Relaxed structures from a DFT study of a C dangling bond (backed by three Si, a C adatom over a second-layer C) near the interface of SiO2 on the polar faces of 4H-SiC

They can include metastable forms and reference structures, such as a clean host or a free molecule. Learned potentials proposed many of the starting structures, and made any amorphous part.

A periodic cell (C182H15O126Si240, charge +1), relaxed in HSE06:
563
Lattice="10.6704 11.089 0 -11.524 11.089 0 -0.8096 0.6209 25.9901" pbc="T T T"
C 4.058 4.634 0.516
C 3.63 15.722 0.514
C 3.166 7.625 0.64
C 2.739 18.713 0.64
C 0.969 5.301 0.735
C -4.944 6.863 0.715
C 6.153 6.863 0.718
C -2.826 9.033 0.714
C 8.272 9.031 0.716
C -3.562 12.136 0.749
C 7.535 12.136 0.745
C -6.589 12.723 0.661
C 4.507 12.722 0.661
C 0.541 16.389 0.738
C 1.887 2.381 0.775
C -1.084 3.052 0.804
C -1.914 6.068 0.816
C 0.181 8.291 0.818
C -5.792 9.817 0.795
C 5.304 9.817 0.795
C -8.78 10.561 0.775
C 2.316 10.562 0.774
C -0.675 11.204 0.783
C 10.423 11.203 0.782
C 1.458 13.471 0.778
C -1.511 14.141 0.808
C -4.493 14.98 0.796
C 6.604 14.979 0.791
C -2.341 17.157 0.821
C -0.245 19.378 0.82
Si 2.751 5.852 1.181
Si -7.897 13.987 1.244
Si 3.199 13.987 1.244
Si 2.323 16.94 1.182
Si -6.223 8.086 1.341
Si 4.874 8.086 1.343
Si -4.064 10.328 1.284
Si 7.032 10.327 1.282
Si -5.79 16.219 1.305
Si 5.307 16.218 1.302
Si 0.606 3.58 1.396
Si -2.362 4.32 1.399
Si -0.228 6.585 1.446
Si -3.246 7.322 1.357
Si 1.893 8.82 1.354
Si -1.118 9.501 1.388
Si -7.063 11.044 1.373
Si 4.033 11.044 1.372
Si -10.066 11.751 1.393
Si 1.031 11.752 1.395
Si -4.928 13.265 1.366
Si 6.168 13.265 1.362
Si 0.178 14.669 1.401
Si -2.788 15.409 1.406
Si -3.672 18.411 1.361
Si 1.467 19.907 1.355
Si -1.544 20.589 1.388
Si -1.892 12.455 1.514
Si 9.205 12.454 1.509
Si -0.654 17.673 1.45
C 2.75 5.843 3.134
C 2.322 16.931 3.135
C -3.223 7.32 3.24
C -6.221 8.072 3.225
C 4.876 8.072 3.228
C 1.904 8.806 3.242
C -4.064 10.314 3.203
C 7.032 10.312 3.201
C 6.166 13.24 3.246
C -7.904 13.987 3.172
C 3.192 13.987 3.172
C -5.797 16.2 3.207
C 5.298 16.201 3.203
C -3.65 18.408 3.245
C 1.477 19.893 3.243
C 0.618 3.609 3.273
C -2.363 4.357 3.271
C -0.223 6.572 3.298
C -1.1 9.522 3.27
C -7.063 11.036 3.252
C 4.034 11.036 3.251
C -10.056 11.757 3.271
C 1.04 11.758 3.274
C -1.923 12.478 3.349
C 9.174 12.477 3.343
C -4.931 13.241 3.252
C 0.19 14.698 3.279
C -2.79 15.446 3.279
C -0.65 17.66 3.304
C -1.526 20.61 3.27
Si 2.34 4.126 3.825
Si 4.447 6.341 3.83
Si -4.507 8.572 3.839
Si 6.591 8.571 3.841
Si 4.881 14.476 3.847
Si 1.913 15.214 3.829
Si 4.019 17.43 3.827
Si 0.209 1.896 3.926
Si -0.654 4.844 3.895
Si -3.662 5.595 3.856
Si 1.496 7.072 3.854
Si -1.518 7.804 3.892
Si -7.492 9.307 3.869
Si 3.605 9.307 3.87
Si 0.617 10.026 3.885
Si -2.373 10.752 3.908
Si 8.724 10.751 3.904
Si -5.354 11.519 3.87
Si 5.743 11.518 3.866
Si -8.34 12.268 3.861
Si 2.757 12.268 3.861
Si -0.218 12.985 3.931
Si -3.227 13.723 3.901
Si 7.87 13.723 3.894
Si -6.216 14.477 3.85
Si -1.081 15.933 3.903
Si -4.088 16.684 3.863
Si 1.068 18.16 3.859
Si -1.945 18.893 3.896
Si 0.19 21.115 3.885
C 2.342 4.126 5.736
C -3.658 5.596 5.748
C 4.454 6.342 5.736
C 1.493 7.073 5.75
C -4.509 8.567 5.738
C 6.59 8.564 5.743
C 4.884 14.47 5.747
C 1.913 15.214 5.743
C 4.024 17.433 5.731
C 0.199 1.897 5.799
C -0.656 4.85 5.773
C -1.514 7.808 5.774
C -7.491 9.304 5.763
C 3.606 9.304 5.764
C 0.62 10.029 5.779
C -2.374 10.757 5.79
C 8.722 10.755 5.783
C -5.355 11.509 5.764
C 5.741 11.506 5.757
C -8.341 12.262 5.763
C 2.756 12.262 5.764
C -0.227 12.986 5.806
C -3.229 13.722 5.784
C 7.868 13.721 5.774
C -6.212 14.47 5.753
C -1.084 15.938 5.784
C -4.083 16.684 5.758
C 1.063 18.161 5.756
C -1.941 18.896 5.779
C 0.193 21.119 5.779
Si 0.639 3.629 6.379
Si -2.371 4.362 6.371
Si 2.761 5.844 6.381
Si -0.217 6.578 6.368
Si -3.235 7.328 6.36
Si -6.214 8.067 6.369
Si 4.883 8.067 6.37
Si 1.907 8.797 6.388
Si -1.087 9.531 6.399
Si -4.084 10.277 6.396
Si 7.014 10.278 6.394
Si -7.062 11.026 6.389
Si 4.036 11.026 6.389
Si -10.044 11.758 6.402
Si 1.055 11.756 6.403
Si -1.945 12.487 6.394
Si 9.15 12.485 6.384
Si -4.94 13.229 6.385
Si 6.157 13.227 6.376
Si -7.914 13.981 6.385
Si 3.186 13.981 6.386
Si 0.21 14.716 6.389
Si -2.798 15.45 6.381
Si -5.795 16.198 6.367
Si 5.301 16.2 6.358
Si 2.335 16.933 6.383
Si -0.646 17.667 6.378
Si -3.659 18.415 6.369
Si 1.48 19.887 6.388
Si -1.514 20.622 6.397
C -2.367 4.358 8.249
C -0.212 6.583 8.245
C -3.236 7.334 8.236
C 5.298 16.202 8.242
C 0.644 3.629 8.257
C 2.758 5.842 8.279
C -6.211 8.065 8.265
C 4.886 8.065 8.266
C -9.19 8.798 8.279
C 1.907 8.797 8.279
C -1.086 9.536 8.283
C -4.084 10.28 8.289
C 7.013 10.282 8.286
C -7.064 11.022 8.286
C 4.035 11.022 8.287
C -10.045 11.76 8.292
C 1.054 11.758 8.293
C -1.946 12.487 8.274
C 9.149 12.481 8.256
C -4.943 13.222 8.275
C 6.153 13.216 8.259
C -7.913 13.974 8.284
C 3.187 13.975 8.286
C 0.212 14.716 8.275
C -2.794 15.448 8.266
C -5.795 16.197 8.258
C 2.332 16.931 8.282
C -0.644 17.67 8.261
C -3.658 18.419 8.251
C -1.513 20.627 8.282
Si -1.058 3.107 8.844
Si -1.935 6.116 8.82
Si 6.565 14.948 8.831
Si -2.364 17.195 8.844
Si 1.051 5.346 8.906
Si -4.933 6.832 8.884
Si -7.908 7.567 8.912
Si 3.188 7.566 8.912
Si 0.199 8.3 8.897
Si -2.801 9.045 8.899
Si -5.79 9.784 8.917
Si 5.308 9.786 8.917
Si -8.767 10.524 8.911
Si 2.334 10.521 8.912
Si -11.762 11.27 8.903
Si -0.661 11.264 8.903
Si -3.651 12.004 8.914
Si 7.447 12.01 8.911
Si -6.647 12.741 8.934
Si 4.457 12.741 8.936
Si -9.617 13.491 8.92
Si 1.486 13.487 8.919
Si -1.493 14.204 8.87
Si -4.522 14.95 8.855
Si -7.496 15.696 8.91
Si 3.608 15.697 8.914
Si 0.629 16.436 8.909
Si -5.363 17.924 8.884
Si -0.228 19.395 8.895
Si -3.227 20.141 8.896
C -1.044 3.093 10.704
C -1.935 6.12 10.668
C -4.523 14.942 10.727
C 6.556 14.937 10.681
C -2.366 17.194 10.713
C 1.05 5.341 10.815
C -4.932 6.83 10.781
C -7.904 7.568 10.818
C 3.192 7.567 10.818
C 0.195 8.293 10.787
C -2.802 9.043 10.794
C -5.79 9.783 10.822
C 5.309 9.786 10.822
C -8.771 10.525 10.799
C 2.33 10.522 10.801
C -11.766 11.277 10.795
C -0.664 11.27 10.794
C -3.647 12.008 10.826
C 7.452 12.014 10.821
C -9.618 13.499 10.826
C 1.486 13.494 10.825
C -1.488 14.198 10.756
C -7.494 15.695 10.816
C 3.613 15.697 10.821
C 0.628 16.432 10.82
C -5.361 17.922 10.782
C -0.232 19.39 10.785
C -3.227 20.142 10.79
C -6.652 12.738 10.862
C 4.454 12.739 10.866
Si -2.365 4.354 11.086
Si -2.795 15.449 11.192
Si -1.511 1.428 11.449
Si -5.323 5.093 11.383
Si 2.757 5.845 11.447
Si -0.26 6.559 11.391
Si -3.215 7.296 11.382
Si -9.197 8.802 11.411
Si 1.895 8.798 11.414
Si -1.083 9.535 11.387
Si -4.079 10.271 11.434
Si 7.017 10.288 11.432
Si -10.054 11.766 11.402
Si 1.05 11.76 11.402
Si -1.933 12.497 11.436
Si -4.932 13.239 11.431
Si 6.18 13.256 11.446
Si 0.195 14.706 11.439
Si -5.773 16.187 11.364
Si 2.346 16.934 11.448
Si -0.672 17.663 11.377
Si -3.648 18.408 11.364
Si -1.51 20.638 11.387
Si 0.6 3.621 11.452
Si -6.195 8.059 11.459
Si 4.895 8.066 11.457
Si -7.079 10.994 11.474
Si 4.022 11 11.477
Si -7.93 13.989 11.495
Si 3.18 13.99 11.495
C -2.357 4.335 12.809
C -2.786 15.422 12.975
C -5.743 16.171 13.243
C -5.277 5.08 13.261
C -0.287 6.526 13.29
C -3.196 7.264 13.276
C -9.217 8.8 13.285
C 1.876 8.795 13.288
C -1.078 9.546 13.256
C -4.08 10.272 13.322
C 7.018 10.289 13.32
C -10.049 11.767 13.258
C 1.051 11.764 13.258
C -0.696 17.647 13.28
C -3.627 18.392 13.26
C -1.508 20.648 13.256
C -1.514 1.452 13.424
C 0.562 3.623 13.403
C 2.775 5.859 13.353
C -6.178 8.054 13.4
C 4.914 8.059 13.399
C -7.085 10.974 13.397
C 4.019 10.981 13.399
C -1.927 12.508 13.415
C -4.933 13.245 13.363
C 6.197 13.268 13.376
C 0.169 14.698 13.393
C 2.364 16.948 13.353
C -7.945 14.01 13.46
C 3.163 14.008 13.46
Si -4.01 16.638 13.727
Si -0.905 4.789 13.839
Si -3.457 5.432 13.785
Si -1.503 7.803 13.84
Si -3.212 13.802 13.821
Si -1.173 15.923 13.79
Si -1.926 18.919 13.842
Si -2.74 2.881 13.869
Si -6.532 6.297 13.917
Si 4.526 6.311 13.918
Si 1.412 7.072 13.891
Si -10.478 10.05 13.879
Si 0.618 10.041 13.879
Si -2.367 10.739 13.923
Si 8.728 10.78 13.924
Si 1.019 18.174 13.893
Si 0.223 1.873 13.989
Si 2.236 4.197 14.04
Si -4.433 8.515 13.956
Si 6.647 8.555 13.956
Si -7.542 9.211 14.032
Si 3.549 9.22 14.032
Si -5.371 11.489 13.964
Si 5.74 11.527 13.964
Si -8.369 12.232 13.96
Si 2.737 12.234 13.96
Si -0.189 12.948 13.994
Si -6.191 14.5 13.96
Si 4.93 14.505 13.957
Si 1.851 15.284 14.043
C -2.813 15.478 14.645
C -2.377 4.405 15.126
H 1.256 7.144 15.339
H 0.831 18.23 15.336
O -6.3 6.161 15.543
O 4.805 6.161 15.534
O -1.558 7.936 15.468
O -10.432 10.213 15.521
O 0.665 10.214 15.521
O -1.996 19.024 15.466
O 0.427 1.656 15.646
O -4.105 8.554 15.584
O 6.99 8.56 15.578
O -7.778 8.932 15.644
O 3.323 8.938 15.645
O -2.361 10.5 15.551
O 8.735 10.507 15.55
O -5.463 11.536 15.575
O 5.637 11.534 15.577
O -8.575 12.112 15.586
O 2.522 12.114 15.587
O 0.003 12.747 15.646
O -5.985 14.729 15.576
O 5.091 14.72 15.585
O 1.553 15.578 15.648
O 1.978 4.488 15.651
Si -2.61 8.99 16.125
Si -3.041 20.092 16.123
H -2.395 4.445 16.211
Si -10 11.63 16.217
Si 1.102 11.626 16.22
Si -6.338 16.005 16.514
Si 4.759 16.003 16.515
H -0.703 1.778 17.087
Si 2.394 5.134 17.088
O 2.448 6.748 17.073
Si -8.027 8.245 17.111
Si 3.072 8.247 17.11
Si -5.304 11.839 17.144
Si 5.79 11.837 17.145
H -1.111 12.881 17.103
Si 1.968 16.223 17.091
O 2.011 17.837 17.077
O -4.066 12.858 17.305
O 7.021 12.861 17.324
O -7.65 15.649 17.376
O 3.446 15.654 17.385
O -4.833 5.28 17.65
O -5.26 16.376 17.645
O -2.346 8.938 17.688
O 4.455 12.547 17.738
O -6.635 12.56 17.734
O -2.774 20.035 17.685
O -6.571 8.191 17.791
O 4.529 8.191 17.79
O -9.878 11.49 17.814
O 1.22 11.488 17.816
O -1.085 1.546 17.942
O -5.037 10.405 17.854
O 6.064 10.402 17.853
O -1.507 12.636 17.947
O -9.028 9.096 18.055
O 2.071 9.094 18.055
O 1.508 4.595 18.325
O 1.077 15.675 18.32
Si 8.177 13.245 18.386
Si -2.918 13.256 18.373
O -2.388 3.778 18.505
O -2.811 14.877 18.471
Si -5.527 9.071 18.638
Si 5.573 9.07 18.637
O -2.156 6.476 18.706
O -2.573 17.575 18.694
Si -2.713 7.982 18.935
Si -9.625 10.318 18.936
Si 1.474 10.315 18.938
Si -3.136 19.076 18.932
O -4.324 8.072 19.035
O -4.747 19.159 19.032
Si -6.974 13.311 19.135
Si 4.121 13.304 19.136
Si -5.224 5.035 19.246
Si -5.643 16.13 19.244
O -8.533 13.703 19.267
O 2.562 13.697 19.265
O -6.043 14.579 19.4
O 5.052 14.571 19.4
Si -2.407 5.07 19.484
Si -2.823 16.161 19.458
Si 1.456 14.799 19.647
Si 1.885 3.717 19.651
H -6.277 5.932 19.715
O 0.065 10.015 19.655
H -6.693 17.026 19.718
O -0.361 21.108 19.656
O 7.748 12.547 19.78
O -3.356 12.568 19.771
O -6.237 9.561 19.986
O 4.862 9.558 19.986
O -3.883 5.226 20.129
O -4.295 16.317 20.114
O 0.531 3.011 20.184
O -8.587 10.66 20.15
O 2.511 10.654 20.153
O 0.105 14.089 20.182
O -2.053 8.591 20.26
O -6.567 12.255 20.274
O 4.528 12.251 20.279
O -2.48 19.685 20.258
O -1.315 4.849 20.643
O -1.733 15.932 20.619
Si -7.041 10.77 20.666
Si 4.058 10.765 20.669
Si -1.012 9.688 20.814
Si -1.435 20.776 20.818
O 2.436 4.663 20.873
O 2.006 15.748 20.868
Si -0.512 3.598 21.29
O -1.86 10.978 21.294
O 9.245 10.974 21.312
Si -2.855 12.259 21.27
Si 8.248 12.252 21.282
Si -0.94 14.684 21.281
O -1.551 2.458 21.733
O -1.982 13.549 21.73
O 1.057 6.7 21.766
O 0.63 17.785 21.765
O -0.245 9.014 22.072
O -0.668 20.097 22.071
Si 1.657 5.249 22.176
O -6.581 10.69 22.216
O 4.522 10.682 22.218
O -4.178 12.03 22.197
O 6.923 12.028 22.207
Si 1.228 16.332 22.172
O 0.417 4.218 22.484
O -0.015 15.305 22.477
Si 0.196 7.637 22.767
Si -0.23 18.72 22.767
Si -5.472 11.534 23.063
Si 5.626 11.529 23.067
O -1.121 6.79 23.225
O -1.547 17.876 23.227
O 2.537 5.497 23.512
O 2.108 16.577 23.509
O -6.297 12.662 23.843
O 4.796 12.655 23.844
O -2.264 4.463 24.13
O 1.146 7.925 24.051
O -2.694 15.552 24.134
O 0.721 19.007 24.052
O -7.405 14.79 24.246
O 3.699 14.79 24.247
O -1.342 2.033 24.34
O -6.025 5.997 24.328
O -7.165 8.188 24.289
O 3.933 8.188 24.291
O -4.424 8.251 24.307
O -4.93 10.656 24.293
O 6.168 10.653 24.299
O -1.769 13.124 24.341
O -6.449 17.085 24.331
O -4.849 19.337 24.309
O -8.719 10.117 24.354
O 2.38 10.121 24.355
O -2.386 10.381 24.362
O -11.098 11.253 24.356
O -0.002 11.254 24.356
O -8.893 12.672 24.388
O 2.2 12.676 24.387
O -2.812 21.467 24.363
Si -1.504 5.878 24.494
Si -1.932 16.966 24.497
Si -7.845 16.264 24.618
Si 3.252 16.263 24.616
Si -5.783 7.518 24.838
Si 5.315 7.517 24.84
Si -8.66 8.564 24.78
Si 2.438 8.566 24.78
Si -3.785 9.679 24.849
Si -7.441 13.293 24.765
Si 3.655 13.293 24.765
Si 7.314 9.676 24.851
Si -9.598 11.324 24.923
Si 1.498 11.327 24.922
Si -1.467 11.633 24.91
Si 9.631 11.631 24.909
Si -2.301 3.123 25.07
Si -2.728 14.213 25.074
O -0.098 5.667 25.315
O -0.526 16.754 25.319
O -2.54 6.766 25.375
O -4.077 13.234 25.365
O 7.02 13.233 25.361
O -2.966 17.855 25.38
H 0.996 3.01 25.671
H -0.649 8.868 25.714
H -6.631 10.45 25.692
H 4.465 10.448 25.693
H 0.564 14.101 25.674
H -5.271 15.588 25.692
H 5.824 15.587 25.687
H -1.075 19.952 25.716
